Relaxed point defects in KYTe2 (R-3m)

Each is one defect in a periodic cell, named by the atoms that it adds and removes. Nearby atoms may have rearranged, and its site needn't be the most stable one. Unless it was free, the lattice is the bulk crystal's, which may come from another functional.

One Te vacancy (K12Te23Y12, charge +2), relaxed in r2SCAN+rVV10:
47
Lattice="-8.9285 2.5774 -8.1009 -2.2321 -9.021 -8.1009 -11.1606 1.2887 8.1009" pbc="T T T"
K -11.154 -6.439 -16.192
Y -11.15 -3.58 -12.331
Te -6.751 -6.481 -10.432
Te -13.336 -2.603 -10.444
Te -8.988 -2.604 -10.433
K -4.477 -5.176 -8.103
K -17.864 -5.134 -8.115
K -11.135 -1.26 -8.085
K -6.722 -1.286 -8.102
K -13.469 -5.106 -8.035
K -8.861 -5.115 -8.025
Te -13.527 -0.078 -5.853
Te -8.919 -7.742 -5.776
Te -11.165 -3.852 -5.774
Te -4.39 -7.773 -5.655
Te -20.147 -3.901 -5.668
Te -15.666 -3.873 -5.746
Te -6.662 -3.844 -5.745
Te -8.927 0.087 -5.653
Y -11.426 1.138 -4.234
Y -6.445 1.156 -4.227
Y -11.144 -6.434 -4.067
Y -6.697 -6.435 -4.059
Y -8.923 -2.58 -4.058
Y -15.571 -6.44 -4.029
Y -17.87 -2.584 -4.015
Y -13.435 -2.625 -4.034
Y -4.453 -2.57 -4.003
Y -15.686 1.278 -4.035
Te -8.928 -5.153 -2.353
Te -11.149 -1.246 -2.367
Te -13.351 2.57 -2.366
Te -13.377 -5.158 -2.319
Te -15.643 -1.298 -2.319
Te -2.213 -1.276 -2.323
Te -6.692 -1.227 -2.343
Te -17.853 2.592 -2.32
K -6.758 -3.902 -0.053
K -13.35 0.027 -0.096
K -11.147 -3.881 -0.012
K -4.428 0.007 0.016
K -8.926 -0.089 0.066
Te -13.384 -2.442 2.253
Te -15.502 1.233 2.256
Te -11.145 1.299 2.319
Te -8.955 -2.606 2.357
Y -11.134 -1.242 4.07

One Y vacancy (K12Te24Y11, charge -2, atomic moments summing to 0.6 μB), relaxed in r2SCAN+rVV10:
47
Lattice="-8.9285 2.5774 -8.1009 -2.2321 -9.021 -8.1009 -11.1606 1.2887 8.1009" pbc="T T T"
Y -11.162 -3.865 -12.156
Te -6.699 -6.452 -10.451
Te -8.93 -2.594 -10.451
Te -11.152 -6.441 -10.435
Te -13.362 -2.584 -10.439
K -17.887 -5.142 -8.174
K -4.482 -5.156 -8.113
K -15.572 -1.264 -8.091
K -11.151 -1.273 -8.094
K -6.703 -1.313 -8.116
K -13.358 -5.176 -8.035
K -8.952 -5.174 -8.043
Te -8.868 -7.752 -5.764
Te -4.46 -7.732 -5.761
Te -20.095 -3.876 -5.774
Te -15.645 -3.868 -5.792
Te -6.681 -3.861 -5.772
Te -11.138 -3.806 -5.779
Te -8.924 0.008 -5.758
Te -13.39 0.01 -5.738
Y -15.55 -6.462 -4.087
Y -13.342 -2.652 -4.069
Y -17.847 -2.58 -4.055
Y -4.462 -2.583 -4.055
Y -11.167 1.283 -4.055
Y -6.693 1.279 -4.053
Y -6.768 -6.433 -4.023
Y -8.96 -2.645 -4.036
Y -15.671 1.354 -4.041
Te -15.624 -1.306 -2.372
Te -13.45 -5.143 -2.344
Te -8.831 -5.098 -2.289
Te -11.154 -1.269 -2.32
Te -6.686 -1.271 -2.339
Te -2.245 -1.301 -2.337
Te -17.872 2.507 -2.33
Te -13.368 2.572 -2.318
K -13.364 -7.723 -0.066
K -11.158 -3.906 -0.072
K -13.445 -0.033 -0.018
K -4.444 -0.006 0.004
K -8.928 0.03 0.064
Te -13.398 -2.605 2.329
Te -8.934 -2.604 2.313
Te -11.255 1.223 2.281
Te -15.653 1.286 2.332
Y -11.127 -1.23 4.029

One interstitial Te atom (K12Te25Y12, charge -2), loosely relaxed in r2SCAN+rVV10:
49
Lattice="-8.9285 2.5774 -8.1009 -2.2321 -9.021 -8.1009 -11.1606 1.2887 8.1009" pbc="T T T"
K -11.149 -6.437 -16.159
Y -11.19 -4 -11.905
Te -6.677 -6.454 -10.396
Te -8.93 -2.557 -10.397
Te -13.394 -2.5 -10.393
Te -11.328 -6.539 -10.201
K -8.94 -5.162 -8.071
K -4.486 -5.188 -8.116
K -17.894 -5.137 -8.066
K -11.153 -1.278 -8.062
K -6.738 -1.293 -8.118
K -13.471 -5.068 -8.048
K -15.56 -1.253 -8.022
Te -15.667 -3.881 -5.761
Te -6.66 -3.846 -5.811
Te -4.46 -7.797 -5.707
Te -8.841 -7.69 -5.711
Te -20.179 -3.919 -5.656
Te -11.08 -3.813 -5.714
Te -13.417 -0.013 -5.712
Te -8.985 0.036 -5.709
Y -4.296 -2.478 -4.264
Y -15.595 -6.573 -4.196
Y -6.622 -6.367 -4.056
Y -17.977 -2.646 -4.052
Y -13.389 -2.644 -4.075
Y -8.824 -2.551 -4.058
Y -15.681 1.325 -4.074
Y -11.175 1.281 -4.026
Y -10.99 -6.345 -3.806
Y -6.826 1.329 -3.803
Te -15.748 -1.362 -2.455
Te -11.081 -1.385 -2.383
Te -13.438 2.694 -2.381
Te -13.408 -5.145 -2.298
Te -6.631 -1.332 -2.291
Te -17.855 2.558 -2.297
Te -8.753 -5.054 -2.225
Te -2.213 -1.277 -2.202
K -13.46 -0.042 -0.786
K -11.163 -3.907 0.035
K -4.45 0.003 0.041
K -8.888 -0.112 0.05
Te -13.312 0.049 2.182
Te -8.962 -2.606 2.339
Te -13.435 -3.149 2.409
Te -16.144 1.536 2.403
Te -10.577 1.621 2.401
Y -11.259 -1.199 3.902

One interstitial Te atom (K12Te25Y12, charge -1, atomic moments summing to 0.7 μB), loosely relaxed in r2SCAN+rVV10:
49
Lattice="-8.9285 2.5774 -8.1009 -2.2321 -9.021 -8.1009 -11.1606 1.2887 8.1009" pbc="T T T"
K -11.163 -6.447 -16.149
Y -11.213 -3.969 -11.996
Te -6.723 -6.461 -10.412
Te -8.961 -2.583 -10.421
Te -13.389 -2.497 -10.41
Te -11.283 -6.514 -10.275
K -17.88 -5.158 -8.059
K -8.951 -5.165 -8.064
K -4.534 -5.204 -8.121
K -13.464 -5.048 -8.104
K -11.164 -1.302 -8.051
K -6.78 -1.329 -8.127
K -15.57 -1.259 -8.019
Te -15.659 -3.899 -5.757
Te -6.663 -3.85 -5.777
Te -4.481 -7.791 -5.722
Te -8.865 -7.691 -5.695
Te -20.18 -3.921 -5.708
Te -11.093 -3.835 -5.697
Te -13.421 -0.015 -5.722
Te -8.989 0.012 -5.723
Y -4.314 -2.49 -4.183
Y -15.605 -6.483 -4.065
Y -17.986 -2.647 -4.083
Y -13.396 -2.63 -4.071
Y -15.676 1.31 -4.07
Y -6.639 -6.388 -4.043
Y -8.848 -2.559 -4.048
Y -11.184 1.273 -4.025
Y -6.816 1.295 -3.888
Y -10.982 -6.341 -3.769
Te -15.783 -1.381 -2.467
Te -11.11 -1.367 -2.365
Te -13.436 2.647 -2.362
Te -13.403 -5.138 -2.27
Te -6.624 -1.329 -2.308
Te -17.855 2.557 -2.276
Te -8.77 -5.064 -2.204
Te -2.217 -1.28 -2.182
K -13.559 -0.114 -0.707
K -11.167 -3.89 0.042
K -8.858 -0.121 -0.01
K -4.475 0.004 0.051
Te -13.026 0.248 2.232
Te -8.975 -2.59 2.339
Te -10.493 1.656 2.316
Te -13.481 -2.998 2.355
Te -16.054 1.417 2.356
Y -11.198 -1.237 4.011

One interstitial K atom (K13Te24Y12, charge +1), relaxed in r2SCAN+rVV10:
49
Lattice="-8.9285 2.5774 -8.1009 -2.2321 -9.021 -8.1009 -11.1606 1.2887 8.1009" pbc="T T T"
Y -11.179 -3.91 -12.135
Te -6.724 -6.449 -10.478
Te -8.942 -2.6 -10.476
Te -11.186 -6.458 -10.408
Te -13.397 -2.596 -10.419
K -4.469 -5.596 -8.184
K -7.077 -1.069 -8.184
K -17.868 -5.145 -8.107
K -13.377 -5.128 -8.093
K -8.919 -5.15 -8.133
K -15.63 -1.291 -8.093
K -11.191 -1.292 -8.111
Te -8.906 -7.699 -5.801
Te -20.132 -3.894 -5.787
Te -15.629 -3.887 -5.803
Te -11.121 -3.862 -5.802
Te -13.386 0.004 -5.795
Te -4.477 -7.788 -5.727
Te -6.721 -3.877 -5.731
Te -8.986 0.016 -5.729
Y -15.594 -6.418 -4.051
Y -11.101 -6.409 -4.061
Y -17.895 -2.6 -4.129
Y -13.366 -2.596 -4.129
Y -15.627 1.322 -4.129
Y -6.702 -6.453 -4.039
Y -8.941 -2.575 -4.039
Y -11.198 1.268 -4.019
Y -6.746 1.292 -4.036
Y -4.453 -2.572 -3.905
Te -15.632 -1.293 -2.546
Te -13.346 -5.145 -2.367
Te -17.825 2.612 -2.37
Te -8.907 -5.14 -2.324
Te -11.165 -1.328 -2.346
Te -6.714 -1.284 -2.319
Te -2.195 -1.266 -2.317
Te -13.429 2.594 -2.345
K -13 0.225 -0.052
K -13.383 -7.727 -0.005
K -11.157 -3.879 -0.004
K -8.898 -0.001 0.006
K -4.482 -0.023 -0.008
K -15.611 -1.285 0.558
Te -8.95 -2.568 2.299
Te -13.359 -2.604 2.383
Te -15.63 1.329 2.382
Te -11.102 1.322 2.378
Y -11.125 -1.276 4.051

One interstitial Y atom (K12Te24Y13, charge +3), loosely relaxed in r2SCAN+rVV10:
49
Lattice="-8.9285 2.5774 -8.1009 -2.2321 -9.021 -8.1009 -11.1606 1.2887 8.1009" pbc="T T T"
Y -11.214 -3.98 -12.148
Te -6.756 -6.536 -10.517
Te -9.04 -2.584 -10.521
Te -11.218 -6.474 -10.402
Te -13.4 -2.616 -10.443
K -4.497 -5.756 -8.271
K -7.238 -1.018 -8.274
K -8.95 -5.168 -8.166
K -22.287 -5.135 -8.078
K -17.837 -5.079 -8.111
K -13.389 -5.093 -8.054
K -15.639 -1.297 -8.066
K -11.255 -1.276 -8.077
Te -8.885 -7.721 -5.794
Te -20.115 -3.883 -5.774
Te -11.128 -3.833 -5.794
Te -6.635 -3.83 -5.847
Te -4.489 -7.824 -5.739
Te -15.635 -3.837 -5.695
Te -13.458 -0.04 -5.68
Te -9.017 0.024 -5.739
Y -6.688 -6.495 -4.056
Y -11.059 -6.385 -4.082
Y -8.968 -2.545 -4.057
Y -15.524 -6.394 -4.031
Y -17.943 -2.627 -4.038
Y -13.337 -2.616 -4.038
Y -11.222 1.252 -4.01
Y -6.821 1.3 -4.044
Y -15.631 1.355 -4.039
Y -4.432 -2.558 -3.735
Te -8.849 -5.11 -2.384
Te -13.297 -5.171 -2.346
Te -11.123 -1.341 -2.329
Te -6.733 -1.276 -2.341
Te -2.162 -1.248 -2.308
Te -13.419 2.634 -2.328
Te -17.825 2.67 -2.346
Te -15.638 -1.295 -2.143
K -12.862 0.304 -0.119
K -11.082 -3.888 -0.01
K -4.5 -0.09 0.025
K -8.873 -0.026 0.045
Y -15.606 -1.276 0.837
Te -13.426 -2.55 2.283
Te -15.62 1.246 2.286
Te -8.911 -2.599 2.404
Te -11.079 1.337 2.385
Y -11.069 -1.225 4.069

One interstitial Y atom (K12Te24Y13, charge +2, atomic moments summing to 0.7 μB), loosely relaxed in r2SCAN+rVV10:
49
Lattice="-8.9285 2.5774 -8.1009 -2.2321 -9.021 -8.1009 -11.1606 1.2887 8.1009" pbc="T T T"
Y -11.223 -3.951 -12.144
Te -6.754 -6.525 -10.506
Te -9.029 -2.591 -10.506
Te -11.213 -6.469 -10.406
Te -13.4 -2.617 -10.433
K -4.495 -5.729 -8.263
K -7.213 -1.024 -8.266
K -8.961 -5.176 -8.158
K -22.293 -5.138 -8.08
K -17.841 -5.068 -8.11
K -13.389 -5.089 -8.056
K -15.626 -1.288 -8.075
K -11.263 -1.269 -8.093
Te -6.705 -3.868 -5.856
Te -8.883 -7.735 -5.783
Te -20.12 -3.884 -5.759
Te -11.138 -3.828 -5.784
Te -4.489 -7.821 -5.744
Te -15.63 -3.838 -5.693
Te -13.448 -0.035 -5.676
Te -9.016 0.023 -5.744
Y -6.676 -6.463 -4.057
Y -11.063 -6.388 -4.084
Y -8.932 -2.551 -4.059
Y -15.548 -6.425 -4.033
Y -17.927 -2.618 -4.03
Y -13.348 -2.611 -4.024
Y -15.633 1.341 -4.024
Y -11.214 1.258 -4.008
Y -6.804 1.279 -4.039
Y -4.445 -2.57 -3.883
Te -8.862 -5.116 -2.376
Te -13.304 -5.177 -2.348
Te -11.114 -1.339 -2.33
Te -6.732 -1.276 -2.332
Te -2.168 -1.252 -2.301
Te -13.414 2.64 -2.33
Te -17.831 2.666 -2.349
Te -15.637 -1.296 -2.128
K -12.883 0.291 -0.12
K -11.077 -3.895 -0.009
K -4.496 -0.103 0.007
K -8.868 -0.028 0.042
Y -15.605 -1.27 0.919
Te -13.355 -2.582 2.27
Te -15.615 1.328 2.272
Te -8.909 -2.596 2.407
Te -11.082 1.334 2.377
Y -11.109 -1.233 4.067

Te in place of one K atom (K11Te25Y12, charge +1), relaxed in r2SCAN+rVV10:
48
Lattice="-8.9285 2.5774 -8.1009 -2.2321 -9.021 -8.1009 -11.1606 1.2887 8.1009" pbc="T T T"
Y -11.169 -3.9 -12.143
Te -11.15 -6.439 -10.392
Te -6.66 -6.4 -10.407
Te -13.407 -2.579 -10.41
Te -8.933 -2.588 -10.423
Te -8.919 1.321 -8.651
K -13.406 -5.166 -8.086
K -8.939 -5.192 -8.084
K -4.392 -5.239 -8.065
K -11.177 -1.307 -8.126
K -6.662 -1.345 -8.065
K -17.874 -5.106 -8.021
Te -20.119 -3.874 -5.757
Te -6.724 -3.918 -5.774
Te -15.613 -3.768 -5.796
Te -11.146 -3.779 -5.802
Te -13.358 0.014 -5.772
Te -8.993 -7.77 -5.658
Te -4.471 -7.751 -5.72
Te -8.918 0.077 -5.688
Y -15.585 -6.27 -4.102
Y -11.186 -6.274 -4.096
Y -4.558 -2.675 -4.098
Y -15.549 1.177 -4.076
Y -6.707 -6.486 -4.007
Y -17.895 -2.576 -4.049
Y -8.921 -2.578 -4.02
Y -13.375 -2.546 -4.022
Y -11.173 1.341 -3.982
Y -6.642 1.359 -4.011
Te -6.664 -1.26 -2.353
Te -13.381 -5.127 -2.343
Te -8.931 -5.122 -2.325
Te -15.624 -1.302 -2.304
Te -11.13 -1.275 -2.327
Te -2.261 -1.128 -2.321
Te -13.458 2.554 -2.277
Te -17.836 2.737 -2.333
K -11.193 -3.911 0.023
K -6.714 -3.804 -0.011
K -13.366 -0.02 0.038
K -8.935 0.002 0.025
K -4.484 0.076 0.075
Te -13.395 -2.572 2.38
Te -8.947 -2.555 2.372
Te -15.567 1.268 2.419
Te -11.157 1.295 2.39
Y -11.176 -1.334 4.064

Te in place of one K atom (K11Te25Y12, charge +3), relaxed in r2SCAN+rVV10:
48
Lattice="-8.9285 2.5774 -8.1009 -2.2321 -9.021 -8.1009 -11.1606 1.2887 8.1009" pbc="T T T"
Y -11.148 -3.861 -12.208
Te -11.155 -6.443 -10.514
Te -6.753 -6.399 -10.491
Te -13.412 -2.637 -10.515
Te -8.917 -2.643 -10.489
K -17.73 -5.179 -8.074
K -13.374 -5.191 -8.101
K -8.991 -5.19 -8.114
K -4.501 -5.097 -8.104
K -11.208 -1.411 -8.132
K -6.663 -1.345 -8.101
Te -4.304 -7.842 -6.037
Te -20.244 -3.962 -6.048
Te -8.944 0.176 -6.026
Te -6.745 -3.896 -5.801
Te -13.391 0.006 -5.788
Te -8.976 -7.761 -5.707
Te -15.569 -3.878 -5.689
Te -11.213 -3.894 -5.7
Y -4.571 -2.644 -4.094
Y -13.374 -2.478 -4.063
Y -15.539 1.264 -4.059
Y -11.133 1.302 -4.097
Y -6.686 1.288 -4.109
Y -15.639 -6.45 -3.994
Y -11.188 -6.462 -4.007
Y -6.792 -6.416 -4.042
Y -8.95 -2.663 -4.049
Y -17.752 -2.515 -4.011
Te -11.114 -1.263 -2.4
Te -6.75 -1.281 -2.411
Te -13.345 2.606 -2.401
Te -8.936 -5.155 -2.321
Te -15.579 -1.26 -2.304
Te -13.379 -5.352 -2.062
Te -2.079 -1.2 -2.055
Te -18.008 2.68 -2.075
K -6.697 -3.868 -0.003
K -11.114 -3.749 0.03
K -13.332 0.034 0.01
K -8.949 0.032 -0.002
K -4.591 0.023 -0.032
Te -0.003 0.001 -0.003
Te -13.404 -2.514 2.384
Te -8.91 -2.524 2.408
Te -15.571 1.241 2.387
Te -11.168 1.286 2.411
Y -11.171 -1.297 4.103

Te in place of one K atom (K11Te25Y12, charge -1), loosely relaxed in r2SCAN+rVV10:
48
Lattice="-8.9285 2.5774 -8.1009 -2.2321 -9.021 -8.1009 -11.1606 1.2887 8.1009" pbc="T T T"
Y -11.298 -3.862 -12.021
Te -6.706 -6.452 -10.445
Te -8.939 -2.582 -10.44
Te -13.464 -2.542 -10.371
Te -11.218 -6.48 -10.332
K -17.919 -5.18 -8.145
K -13.455 -5.151 -8.097
K -8.911 -5.147 -8.115
K -15.676 -1.322 -8.085
K -11.104 -1.179 -8.111
Te -21.161 -4.472 -7.896
Te -8.915 -7.746 -5.834
Te -15.699 -3.862 -5.806
Te -6.683 -3.864 -5.808
Te -11.165 -3.846 -5.835
Te -13.399 -0.004 -5.808
Te -4.48 -7.766 -5.674
Te -8.963 0.006 -5.673
Te -20.156 -3.912 -5.401
Y -15.662 -6.469 -4.113
Y -11.188 -6.458 -4.13
Y -6.726 -6.451 -4.068
Y -13.411 -2.582 -4.117
Y -8.947 -2.602 -4.07
Y -4.465 -2.582 -4.058
Y -15.638 1.276 -4.116
Y -17.785 -2.533 -3.992
Y -11.191 1.271 -4.015
Y -6.758 1.16 -3.919
Te -13.448 -5.156 -2.548
Te -17.882 2.534 -2.542
Te -8.96 -5.174 -2.386
Te -2.217 -1.281 -2.393
Te -6.699 -1.375 -2.269
Te -15.615 -1.284 -2.313
Te -11.209 -1.333 -2.338
Te -13.455 2.558 -2.336
K -15.518 -4.06 -0.018
K -11.21 -3.902 -0.05
K -8.956 -0.057 0.002
K -13.448 -0.034 0.011
K -4.341 -0.008 -0.011
K -17.968 0.186 -0.016
Te -13.44 -2.652 2.336
Te -8.964 -2.642 2.289
Te -15.71 1.279 2.337
Te -11.209 1.261 2.25
Y -11.199 -1.308 3.99

Te in place of one K atom (K11Te25Y12, charge -3), loosely relaxed in r2SCAN+rVV10:
48
Lattice="-8.9285 2.5774 -8.1009 -2.2321 -9.021 -8.1009 -11.1606 1.2887 8.1009" pbc="T T T"
Te -13.374 -5.195 -13.495
Y -11.161 -3.863 -11.926
Te -6.565 -6.48 -10.404
Te -8.888 -2.456 -10.397
Te -13.369 -2.458 -10.321
Te -11.163 -6.448 -10.178
K -18.399 -5.133 -8.109
K -13.463 -5.051 -8.101
K -8.798 -5.089 -8.115
K -10.924 -0.849 -8.094
Te -8.774 -7.749 -5.884
Te -15.753 -3.831 -5.885
Te -11.09 -3.723 -5.891
Te -6.661 -3.851 -5.783
Te -13.339 0.033 -5.769
Te -20.184 -3.922 -5.432
Te -8.951 0.04 -5.421
Y -15.629 -6.439 -4.271
Y -11.119 -6.417 -4.316
Y -13.43 -2.573 -4.131
Y -4.437 -2.564 -4.092
Y -15.641 1.249 -4.124
Y -6.692 -6.417 -3.976
Y -17.891 -2.602 -4.014
Y -8.896 -2.584 -3.988
Y -11.207 1.261 -3.793
Y -6.694 1.287 -3.832
Te -13.378 -5.196 -2.717
Te -2.157 -1.248 -2.647
Te -8.991 -5.187 -2.346
Te -15.66 -1.316 -2.321
Te -11.23 -1.436 -2.227
Te -6.582 -1.327 -2.228
Te -13.559 2.583 -2.218
Te -13.302 -7.584 -0.004
K -15.365 -4.308 -0.001
K -11.421 -4.345 -0.012
K -6.703 -3.867 -0.004
K -13.517 -0.079 0.01
K -8.869 -0.118 -0.001
K -3.941 -0.009 0.011
K -18.083 0.406 -0.002
Te -11.165 1.28 2.084
Te -8.962 -2.706 2.219
Te -13.432 -2.703 2.305
Te -15.751 1.316 2.304
Y -11.158 -1.299 3.838
Te -8.955 0.032 5.4

Te in place of one K atom (K11Te25Y12, charge +2, atomic moments summing to 0.7 μB), relaxed in r2SCAN+rVV10:
48
Lattice="-8.9285 2.5774 -8.1009 -2.2321 -9.021 -8.1009 -11.1606 1.2887 8.1009" pbc="T T T"
Y -11.142 -3.896 -12.197
Te -11.15 -6.454 -10.47
Te -6.747 -6.39 -10.499
Te -13.392 -2.643 -10.503
Te -8.928 -2.614 -10.492
Te -2.237 -9.012 -8.093
K -17.766 -5.203 -8.092
K -13.376 -5.167 -8.104
K -8.961 -5.158 -8.115
K -15.624 -1.291 -8.101
K -11.174 -1.296 -8.122
K -6.705 -1.285 -8.091
Te -4.271 -7.919 -6.004
Te -20.255 -4.044 -6.002
Te -6.705 -3.903 -5.785
Te -15.629 -3.833 -5.766
Te -11.177 -3.842 -5.771
Te -8.927 -0.052 -5.781
Te -13.401 0.023 -5.772
Te -8.97 -7.744 -5.72
Y -15.624 -6.378 -4.051
Y -11.201 -6.385 -4.064
Y -4.538 -2.649 -4.076
Y -13.383 -2.531 -4.068
Y -6.699 1.218 -4.051
Y -15.56 1.275 -4.057
Y -6.786 -6.418 -4.033
Y -8.943 -2.624 -4.037
Y -17.783 -2.509 -4.027
Y -11.121 1.217 -4.043
Te -13.346 2.592 -2.393
Te -8.933 -5.175 -2.323
Te -13.392 -5.111 -2.324
Te -15.618 -1.253 -2.317
Te -11.149 -1.317 -2.329
Te -6.694 -1.328 -2.338
Te -2.059 -1.112 -2.096
Te -18.024 2.743 -2.127
K -15.618 -3.868 -0.016
K -11.155 -3.861 0.022
K -13.364 0.005 0.01
K -8.946 0.01 0
K -4.558 0.041 -0.015
Te -13.393 -2.542 2.389
Te -8.932 -2.521 2.39
Te -15.576 1.231 2.397
Te -11.175 1.297 2.362
Y -11.171 -1.259 4.093

Te in place of one Y atom (K12Te25Y11, charge -3), loosely relaxed in r2SCAN+rVV10:
48
Lattice="-8.9285 2.5774 -8.1009 -2.2321 -9.021 -8.1009 -11.1606 1.2887 8.1009" pbc="T T T"
Y -11.114 -3.834 -12.123
Te -8.901 -2.533 -10.462
Te -11.139 -6.423 -10.396
Te -6.743 -6.398 -10.415
Te -13.305 -2.545 -10.396
K -17.793 -5.147 -8.106
K -15.547 -1.249 -8.076
K -11.084 -1.2 -8.093
K -13.307 -5.095 -8.032
K -8.947 -5.14 -8.008
K -4.54 -5.141 -8.028
K -6.717 -1.452 -8.014
Te -8.569 -7.796 -5.83
Te -20.085 -3.881 -5.776
Te -15.612 -3.834 -5.759
Te -11.105 -3.697 -5.804
Te -4.371 -7.726 -5.721
Te -6.653 -3.88 -5.683
Te -13.356 0.003 -5.711
Te -8.893 0.017 -5.72
Te -11.91 -7.484 -4.885
Y -17.908 -2.552 -4.099
Y -6.701 -6.456 -3.957
Y -8.948 -2.662 -3.994
Y -13.314 -2.641 -4.041
Y -4.415 -2.552 -4.022
Y -11.128 1.296 -4.034
Y -6.69 1.283 -4.019
Y -15.64 1.376 -4.038
Y -15.562 -6.331 -3.934
Te -15.702 -1.346 -2.478
Te -8.811 -5.125 -2.26
Te -11.112 -1.259 -2.284
Te -6.655 -1.254 -2.293
Te -2.157 -1.241 -2.34
Te -13.322 2.544 -2.274
Te -13.512 -5 -2.172
Te -17.692 2.316 -2.062
K -13.679 -0.3 -0.275
K -13.279 -7.705 -0.06
K -11.12 -3.894 -0.038
K -4.304 -0.029 -0.015
K -8.909 0.1 0.116
Te -12.034 1.228 1.894
Te -8.911 -2.567 2.283
Te -13.363 -2.584 2.371
Te -15.694 1.293 2.373
Y -11.004 -1.022 3.972

Te in place of one Y atom (K12Te25Y11, charge -5), relaxed in r2SCAN+rVV10:
48
Lattice="-8.9285 2.5774 -8.1009 -2.2321 -9.021 -8.1009 -11.1606 1.2887 8.1009" pbc="T T T"
Y -11.127 -3.814 -12.147
Te -6.733 -6.412 -10.455
Te -8.929 -2.536 -10.493
Te -11.183 -6.419 -10.403
Te -13.326 -2.54 -10.396
K -17.857 -5.153 -8.126
K -4.522 -5.155 -8.083
K -13.366 -5.082 -8.05
K -8.973 -5.088 -8.082
K -11.1 -1.174 -8.098
K -6.795 -1.726 -7.869
Te -8.294 -7.699 -6.149
Te -20.095 -3.879 -5.778
Te -15.656 -3.81 -5.818
Te -11.14 -3.701 -5.819
Te -4.33 -7.745 -5.739
Te -8.929 0.007 -5.701
Te -13.441 0.054 -5.695
Te -6.66 -3.938 -5.616
Y -15.607 -6.4 -4.133
Y -13.373 -2.63 -4.054
Y -17.895 -2.536 -4.08
Y -15.878 1.675 -4.084
Y -6.704 -6.492 -4
Y -8.99 -2.666 -3.978
Y -4.423 -2.557 -4.026
Y -11.186 1.287 -4.048
Y -6.717 1.294 -4.009
Te -15.694 -1.285 -2.485
Te -2.136 -1.249 -2.411
Te -13.534 -5.08 -2.308
Te -11.167 -1.249 -2.273
Te -6.686 -1.246 -2.286
Te -13.392 2.578 -2.315
Te -8.804 -5.099 -2.246
Te -17.832 1.999 -1.682
K -13.748 -0.121 -0.175
K -13.312 -7.692 -0.063
K -11.194 -3.896 -0.071
K -4.18 -0.12 -0.144
K -6.637 -3.789 0.028
K -8.919 0.208 0.239
Te -11.775 1.267 1.91
Te -8.954 -2.601 2.251
Te -13.374 -2.547 2.358
Te -15.765 1.271 2.369
Te -8.9 1.31 3.709
Y -10.866 -0.896 4.008

Te in place of one Y atom (K12Te25Y11, charge -2, atomic moments summing to 0.6 μB), relaxed in r2SCAN+rVV10:
48
Lattice="-8.9285 2.5774 -8.1009 -2.2321 -9.021 -8.1009 -11.1606 1.2887 8.1009" pbc="T T T"
Y -11.125 -3.828 -12.145
Te -8.911 -2.507 -10.473
Te -11.154 -6.413 -10.405
Te -6.796 -6.381 -10.386
Te -13.304 -2.526 -10.406
K -4.492 -5.154 -8.06
K -17.805 -5.117 -8.101
K -13.346 -5.05 -8.069
K -11.098 -1.208 -8.087
K -8.966 -5.107 -8.022
K -6.714 -1.456 -7.992
Te -8.626 -7.803 -5.821
Te -20.092 -3.867 -5.772
Te -15.646 -3.821 -5.755
Te -11.131 -3.744 -5.804
Te -4.424 -7.721 -5.727
Te -6.65 -3.889 -5.698
Te -13.368 -0.004 -5.722
Te -8.912 0.016 -5.731
Te -11.591 -7.55 -4.712
Y -13.328 -2.658 -4.05
Y -17.899 -2.544 -4.076
Y -8.958 -2.663 -4.017
Y -4.416 -2.54 -4.036
Y -15.628 1.311 -4.041
Y -11.144 1.294 -4.033
Y -6.715 1.287 -4.033
Y -6.683 -6.416 -3.927
Y -15.681 -6.306 -3.925
Te -15.669 -1.335 -2.411
Te -2.156 -1.246 -2.36
Te -13.501 -5.104 -2.275
Te -8.837 -5.132 -2.287
Te -11.138 -1.272 -2.3
Te -6.668 -1.259 -2.319
Te -13.349 2.554 -2.286
Te -17.72 2.313 -2.058
K -13.606 -0.181 -0.184
K -11.154 -3.913 -0.068
K -13.328 -7.709 -0.028
K -6.633 -3.831 -0.001
K -4.337 -0.049 -0.04
K -8.93 0.058 0.056
Te -11.79 1.306 2.026
Te -8.905 -2.591 2.271
Te -13.352 -2.56 2.352
Te -15.655 1.314 2.356
Y -10.997 -1.095 3.966

K in place of one Te atom (K13Te23Y12, charge +1), relaxed in r2SCAN+rVV10:
48
Lattice="-8.9285 2.5774 -8.1009 -2.2321 -9.021 -8.1009 -11.1606 1.2887 8.1009" pbc="T T T"
Y -11.163 -3.855 -12.32
Te -13.341 -2.636 -10.468
Te -6.79 -6.484 -10.412
Te -9.015 -2.634 -10.414
K -11.202 -6.397 -9.257
K -17.855 -5.154 -8.137
K -11.188 -1.276 -8.124
K -13.745 -4.955 -7.935
K -8.612 -4.976 -7.935
Te -4.49 -7.713 -5.855
Te -8.922 -0.037 -5.861
Te -8.947 -7.73 -5.837
Te -20.057 -3.85 -5.82
Te -11.172 -3.887 -5.84
Te -13.433 -0.024 -5.812
Te -15.71 -3.815 -5.67
Te -6.601 -3.813 -5.707
Y -11.166 1.279 -4.244
Y -6.702 1.284 -4.2
Y -11.153 -6.439 -4.087
Y -6.682 -6.447 -4.086
Y -8.926 -2.567 -4.088
Y -15.643 -6.437 -4.048
Y -17.914 -2.605 -3.959
Y -13.387 -2.567 -4.047
Y -4.422 -2.55 -4.009
Y -15.612 1.289 -4.049
Te -8.917 -5.153 -2.381
Te -13.382 -5.149 -2.365
Te -11.116 -1.213 -2.381
Te -6.72 -1.227 -2.366
Te -17.846 2.58 -2.368
Te -13.296 2.576 -2.381
Te -15.61 -1.278 -2.33
Te -2.197 -1.268 -2.335
K -13.363 -7.716 -0.02
K -15.604 -3.858 -0.034
K -11.152 -3.863 -0.037
K -6.723 -3.884 -0.039
K -17.839 0.012 -0.034
K -13.374 0.016 -0.045
K -4.466 -0.027 -0.022
K -8.927 -0.374 0.148
Te -13.373 -2.541 2.297
Te -15.594 1.292 2.302
Te -11.145 1.301 2.28
Te -8.924 -2.669 2.421
Y -11.161 -1.303 4.048
